Relaxed crystal structures

Ti6Ta2C7 (Fm-3m), relaxed in r2SCAN:
{"group": "Fm-3m", "cell": {"a": 8.729}, "sites": [["Ti", "24e", 0.2579, 0, 0], ["Ta", "8c", 0.25, 0.25, 0.25], ["C", "4b", 0.5, 0.5, 0.5], ["C", "24d", 0, 0.25, 0.25]]}

Zr6Ta2C7 (Fm-3m), relaxed in r2SCAN:
{"group": "Fm-3m", "cell": {"a": 9.257}, "sites": [["Zr", "24e", 0.2548, 0, 0], ["Ta", "8c", 0.25, 0.25, 0.25], ["C", "4b", 0.5, 0.5, 0.5], ["C", "24d", 0, 0.25, 0.25]]}

Mg6Ta10C15 (Im-3m), relaxed in r2SCAN:
{"group": "Im-3m", "cell": {"a": 8.942}, "sites": [["Mg", "12e", 0.2545, 0, 0], ["Ta", "8c", 0.25, 0.25, 0.25], ["Ta", "12d", 0.25, 0, 0.5], ["C", "6b", 0, 0.5, 0.5], ["C", "24h", 0, 0.2541, 0.2541]]}

Sc6Ta2C7 (Fm-3m), relaxed in LDA:
{"group": "Fm-3m", "cell": {"a": 9.014}, "sites": [["Sc", "24e", 0.2593, 0, 0], ["Ta", "8c", 0.25, 0.25, 0.25], ["C", "4b", 0.5, 0.5, 0.5], ["C", "24d", 0, 0.25, 0.25]]}

Sc6Ti6Ta4C15 (Im-3m), relaxed in r2SCAN:
{"group": "Im-3m", "cell": {"a": 8.93}, "sites": [["Sc", "12e", 0.2605, 0, 0], ["Ta", "8c", 0.25, 0.25, 0.25], ["Ti", "12d", 0.25, 0, 0.5], ["C", "6b", 0, 0.5, 0.5], ["C", "24h", 0, 0.2544, 0.2544]]}

Sc12Ti12Ta8C31 (Pm-3m), relaxed in r2SCAN:
{"group": "Pm-3m", "cell": {"a": 8.933}, "sites": [["Sc", "6e", 0.261, 0, 0], ["Sc", "6f", 0.2489, 0.5, 0.5], ["Ta", "8g", 0.2495, 0.2495, 0.2495], ["Ti", "12h", 0.2509, 0.5, 0], ["C", "1b", 0.5, 0.5, 0.5], ["C", "3c", 0, 0.5, 0.5], ["C", "3d", 0.5, 0, 0], ["C", "12i", 0, 0.254, 0.254], ["C", "12j", 0.5, 0.2435, 0.2435]]}

Sc6Ta2C7 (P4332), relaxed in r2SCAN:
{"group": "P4_332", "cell": {"a": 9.238}, "sites": [["Ta", "8c", 0.3796, 0.3796, 0.3796], ["Sc", "24e", 0.1408, 0.3733, 0.1242], ["C", "4a", 0.125, 0.125, 0.125], ["C", "12d", 0.125, 0.6194, 0.6306], ["C", "12d", 0.125, 0.3826, 0.8674]]}

Sc6Ta2C7 (C2/m), relaxed in r2SCAN:
{"group": "C2/m", "cell": {"a": 11.227, "b": 6.461, "c": 10.945, "beta": 99.89}, "sites": [["Ta", "2c", 0, 0, 0.5], ["Ta", "2d", 0, 0.5, 0.5], ["Ta", "4f", 0.25, 0.25, 0.5], ["Sc", "4i", 0.2577, 0, 0.0074], ["Sc", "4g", 0, 0.2717, 0], ["Sc", "4i", 0.1315, 0, 0.257], ["Sc", "4i", 0.625, 0, 0.2528], ["Sc", "8j", 0.8727, 0.2601, 0.2573], ["C", "4i", 0.4385, 0, 0.1299], ["C", "8j", 0.1863, 0.2458, 0.1259], ["C", "4i", 0.3144, 0, 0.3873], ["C", "4i", 0.8145, 0, 0.3847], ["C", "8j", 0.0638, 0.249, 0.3852]]}

Sc6Ta2C7 (C2/m), relaxed in r2SCAN:
{"group": "C2/m", "cell": {"a": 11.191, "b": 6.505, "c": 5.656, "beta": 109.79}, "sites": [["Sc", "4i", 0.371, 0, 0.2692], ["Sc", "8j", 0.1295, 0.2394, 0.2595], ["Ta", "4i", 0.1275, 0, 0.756], ["C", "2a", 0, 0, 0], ["C", "4e", 0.25, 0.25, 0], ["C", "4h", 0, 0.2383, 0.5], ["C", "4i", 0.249, 0, 0.5209]]}
